Relaxed surfaces of Ga7Sb4As4Al (Pm)

Miller indices refer to the conventional cell with roughly a = 5.9 Å, b = 4.2 Å, c = 16.6 Å, beta = 90.0°. A slab's termination, or an adsorbate's site, needn't be the most stable one. Unless it was free, the lattice is the bulk crystal's, which may come from another functional.

A (001) slab (1 Al, 4 As, 7 Ga and 4 Sb atoms), relaxed in r2SCAN+rVV10 with the first 6 atoms held:
16
Lattice="4.1574 0 0 0 5.856 0 0 0 28.793" pbc="T T F"
As 0 1.336 13.134
Al 2.079 2.74 13.158
As 2.079 4.279 15.09
Ga 0 5.665 15.074
Ga 2.079 2.924 17.129
Sb 0 1.365 17.2
Sb 2.079 4.091 6.838
Ga 0 5.41 7.662
Ga 2.079 2.783 9.171
As 0 1.369 9.253
As 2.079 4.244 11.186
Ga 0 5.669 11.192
Sb 2.079 4.337 19.345
Ga 0 0.053 19.513
Ga 2.079 2.451 21.134
Sb 0 1.145 21.952

A (001) slab (1 Al, 4 As, 7 Ga and 4 Sb atoms), relaxed in r2SCAN+rVV10 with the first 6 atoms held:
16
Lattice="4.1574 0 0 0 5.856 0 0 0 28.7926" pbc="T T F"
Sb 2.079 4.291 11.593
Ga 0 5.85 11.664
As 0 1.356 13.698
Ga 2.079 2.74 13.722
Ga 0 5.675 15.628
As 2.079 4.264 15.66
Sb 2.079 4.071 6.84
Ga 0 5.377 7.658
Ga 2.079 2.98 9.279
Sb 0 1.407 9.448
As 0 1.315 17.61
Al 2.079 2.734 17.594
As 2.079 4.287 19.537
Ga 0 5.702 19.625
Ga 2.079 2.478 21.138
Sb 0 1.157 21.959

A (010) slab (3 Al, 12 As, 21 Ga and 12 Sb atoms), relaxed in r2SCAN+rVV10 with the first 16 atoms held:
48
Lattice="5.856 0 0 0.0003 16.6849 0 0 0 24.6736" pbc="T T F"
As 1.356 2.03 11.297
Ga 5.675 3.96 11.297
As 1.336 5.919 11.297
Ga 5.665 7.858 11.297
Sb 1.365 9.985 11.297
Ga 5.843 12.217 11.297
Sb 1.374 14.438 11.297
Ga 5.85 16.681 11.297
Ga 2.74 2.054 13.376
As 4.264 3.992 13.376
Al 2.74 5.943 13.376
As 4.279 7.875 13.376
Ga 2.924 9.914 13.376
Sb 4.303 12.157 13.376
Ga 2.915 14.377 13.376
Sb 4.291 16.61 13.376
Sb 1.551 9.971 6.744
Sb 1.616 14.446 6.672
As 1.523 2.031 7.05
As 1.455 5.922 7.123
Ga 0.381 12.241 7.43
Ga 0.388 16.624 7.516
Ga 0.229 7.918 7.716
Ga 0.244 3.941 7.788
Ga 2.835 9.969 9.09
Ga 2.793 14.364 9.069
Ga 2.721 2.01 9.213
Al 2.735 5.961 9.223
Sb 4.29 12.187 9.16
Sb 4.263 16.554 9.19
As 4.209 3.976 9.312
As 4.228 7.936 9.284
As 1.306 1.969 15.388
Ga 5.674 3.944 15.443
As 1.286 5.938 15.372
Ga 5.643 7.901 15.465
Sb 1.336 10.04 15.483
Sb 1.361 14.409 15.514
Ga 5.721 12.231 15.605
Ga 5.759 16.629 15.584
Al 3.18 5.962 16.896
Ga 3.155 1.996 16.97
Ga 3.313 9.972 17.163
Ga 3.309 14.353 17.243
As 4.404 3.982 17.553
As 4.45 7.884 17.629
Sb 4.475 16.623 17.93
Sb 4.543 12.149 18.003

A (214) slab (5 Al, 20 As, 35 Ga and 20 Sb atoms), relaxed in r2SCAN+rVV10 with the first 16 atoms held:
80
Lattice="10.17 0 0 3.4264 19.2372 0 0 0 22.9551" pbc="T T F"
Ga 6.688 9.276 11.293
Ga 3.295 4.7 11.435
As 7.568 6.973 11.41
Al 10.075 7.018 11.379
As 4.191 9.259 11.356
Ga 3.411 11.579 11.41
Sb 10.983 11.679 11.378
Sb 7.603 14.155 11.428
Ga 6.677 2.454 11.52
As 10.953 4.706 11.489
Ga 10.19 14.176 11.512
Ga 6.804 16.645 11.548
Sb 4.217 16.729 11.524
As 4.18 2.4 11.564
Sb 10.996 19.213 11.56
Ga 10.167 -0.001 11.663
Sb 7.579 13.981 6.874
Sb 4.163 16.518 6.879
Sb 10.92 19.09 6.932
Sb 4.074 2.261 7.029
As 10.875 11.486 7.107
As 7.413 6.855 7.235
As 4.06 9.145 7.201
As 10.771 4.589 7.253
Ga 10.034 13.688 7.699
Ga 6.636 16.314 7.679
Ga 13.391 18.816 7.702
Ga 6.562 2.137 7.82
Ga 3.034 11.267 7.758
Ga 2.961 4.471 7.864
Ga 9.761 6.689 7.869
Al 6.404 8.976 7.854
Ga 10.061 10.464 9.207
Ga 6.868 12.874 9.197
Al 3.278 8.17 9.315
As 7.586 10.509 9.307
Sb 4.259 12.962 9.31
Sb 11.058 15.443 9.35
Ga 3.499 15.507 9.265
Ga 10.286 17.985 9.288
Ga 10.056 3.639 9.429
As 4.153 5.873 9.444
Ga 6.667 5.859 9.37
As 10.947 8.173 9.375
Sb 7.666 17.969 9.423
Sb 0.835 1.184 9.474
Ga 3.471 1.279 9.451
As 7.557 3.572 9.499
As 4.255 5.864 13.402
Ga 3.352 8.156 13.441
As 11.025 8.151 13.372
As 7.636 3.586 13.483
Al 6.76 5.885 13.504
Sb 7.587 10.502 13.469
As 0.839 1.252 13.602
Ga 3.326 1.274 13.638
Ga 10.139 3.562 13.551
Ga 10.212 10.463 13.597
Sb 4.18 12.941 13.573
Ga 6.797 13.006 13.685
Ga 3.403 15.477 13.724
Sb 10.958 15.493 13.683
Sb 7.585 17.995 13.683
Ga 10.201 18.042 13.803
Ga 9.962 6.64 14.945
Ga 6.492 2.099 15.026
Al 3.139 4.395 14.971
Ga 6.545 8.825 15.146
Ga 13.25 19.025 15.145
Ga 3.103 11.31 15.293
Ga 9.837 13.815 15.338
Ga 6.422 16.391 15.373
As 4.165 2.32 15.711
As 10.969 4.561 15.657
As 7.625 6.74 15.658
As 7.51 0.035 15.819
Sb 4.038 8.951 15.906
Sb 10.773 11.458 16.016
Sb 7.353 14.042 16.087
Sb 3.937 16.695 16.056

A (011) slab (3 Al, 12 As, 21 Ga and 12 Sb atoms), relaxed in r2SCAN+rVV10 with the first 18 atoms held:
48
Lattice="5.856 0 0 0.0003 17.195 0 0 0 27.36" pbc="T T F"
As 1.336 5.743 11.683
Ga 2.915 14.453 11.711
Ga 5.665 7.625 12.152
Sb 4.291 16.62 12.251
Sb 1.365 9.688 12.666
Ga 2.74 1.49 12.765
As 4.264 3.371 13.234
Ga 5.843 11.855 13.206
Al 2.74 5.264 13.706
Sb 1.374 14.009 13.743
As 4.279 7.139 14.173
Ga 5.85 16.186 14.285
Ga 2.924 9.117 14.666
As 1.356 0.965 14.777
Ga 5.675 2.837 15.243
Sb 4.303 11.294 15.208
As 1.336 4.738 15.717
Ga 2.915 13.447 15.745
Sb 3.898 12.888 7.198
Sb 4.437 0.434 7.855
Ga 3.285 15.249 8.136
Sb 1.872 11.028 8.197
Ga 0.001 12.72 9.045
As 4.433 4.317 9.163
Ga 3.172 2.25 9.259
Sb 1.244 14.986 9.71
As 4.464 8.218 10.079
Ga 5.763 17.191 10.127
Al 3.268 6.154 10.226
Ga 2.905 10.114 10.503
As 1.316 1.896 10.809
Ga 5.704 3.829 11.2
Sb 4.33 12.271 11.173
Ga 5.719 6.694 16.101
Sb 4.326 15.577 16.347
Ga 2.722 0.443 16.775
Sb 1.47 8.699 16.91
Ga 0.205 11.015 17.095
As 4.238 2.379 17.201
Al 2.815 4.352 17.649
Ga 0.449 15.179 17.97
As 4.115 6.464 18.085
Ga 3.916 9.28 18.158
Sb 1.707 12.894 18.165
Ga 0.279 1.874 18.624
Ga 5.829 5.185 18.947
As 1.594 17.107 18.928
As 1.552 3.698 19.723

A (010) slab (6 Al, 24 As, 42 Ga and 24 Sb atoms), relaxed in r2SCAN+rVV10:
96
Lattice="11.7119 0 0 0.0003 16.6849 0 0 0 26.7523" pbc="T T F"
Sb 10.349 12.125 6.611
Sb 10.289 16.651 6.732
As 10.24 7.862 7.073
As 10.205 3.999 7.192
Ga 9.243 14.353 7.372
Ga 9.21 9.961 7.497
Ga 9.044 2.005 7.74
Al 9.045 5.963 7.873
Sb 1.558 14.441 8.721
Sb 1.535 9.967 8.761
Ga 0.115 12.213 8.907
As 1.405 2.031 9.03
Sb 7.146 14.42 8.98
Ga 0.086 16.646 9.012
As 1.363 5.923 9.092
Sb 7.087 10.038 9.066
Ga 11.637 7.897 9.192
As 7.161 1.969 9.341
Ga 11.626 3.96 9.283
As 7.109 5.936 9.411
Ga 5.862 12.26 9.62
Ga 5.919 16.615 9.651
Ga 5.8 7.924 9.85
Ga 5.847 3.92 9.876
Sb 10.165 12.18 11.034
Ga 2.642 9.954 11.103
Ga 2.585 14.367 11.094
Sb 10.133 16.543 11.132
Ga 2.478 2.012 11.18
Al 2.519 5.956 11.205
As 10.071 7.943 11.223
As 10.052 3.979 11.312
Ga 8.705 9.988 11.302
Ga 8.678 14.345 11.259
As 4.038 3.965 11.429
Sb 4.037 12.187 11.397
Sb 4.038 16.558 11.373
Ga 8.608 1.991 11.471
Al 8.603 5.971 11.483
As 4.043 7.928 11.456
As 1.226 1.979 13.341
Ga 11.439 3.948 13.337
As 1.205 5.946 13.334
Ga 11.404 7.917 13.293
Ga 11.516 12.234 13.28
Ga 11.565 16.623 13.329
As 7.082 1.979 13.411
Ga 5.583 3.948 13.415
As 7.061 5.946 13.418
Sb 1.255 10.041 13.353
Sb 7.111 10.041 13.399
Sb 1.268 14.407 13.376
Sb 7.124 14.407 13.376
Ga 5.709 16.623 13.423
Ga 5.548 7.917 13.459
Ga 5.66 12.234 13.472
Ga 2.752 1.991 15.281
As 9.894 3.965 15.323
Al 2.747 5.971 15.269
As 9.899 7.928 15.296
As 4.196 3.979 15.44
Sb 9.893 12.187 15.356
Sb 9.894 16.558 15.379
Al 8.375 5.956 15.548
As 4.215 7.943 15.529
Ga 2.849 9.988 15.45
Ga 2.822 14.345 15.493
Ga 8.334 2.012 15.572
Ga 8.498 9.954 15.649
Sb 4.277 16.543 15.62
Sb 4.309 12.18 15.718
Ga 8.441 14.367 15.658
Ga 11.703 3.92 16.877
Ga 11.656 7.924 16.903
Ga 0.006 12.26 17.132
Ga 0.063 16.615 17.101
As 1.253 5.936 17.341
As 1.305 1.969 17.411
Ga 5.77 3.96 17.469
Ga 5.781 7.897 17.561
As 7.261 2.031 17.723
As 7.219 5.923 17.66
Sb 1.231 10.038 17.686
Ga 5.942 16.646 17.741
Ga 5.971 12.213 17.846
Sb 1.29 14.42 17.772
Sb 7.391 9.967 17.992
Sb 7.414 14.441 18.031
Al 3.189 5.963 18.88
Ga 3.188 2.005 19.012
Ga 3.354 9.961 19.255
Ga 3.387 14.353 19.38
As 4.349 3.999 19.56
As 4.384 7.862 19.679
Sb 4.433 16.651 20.02
Sb 4.493 12.125 20.141
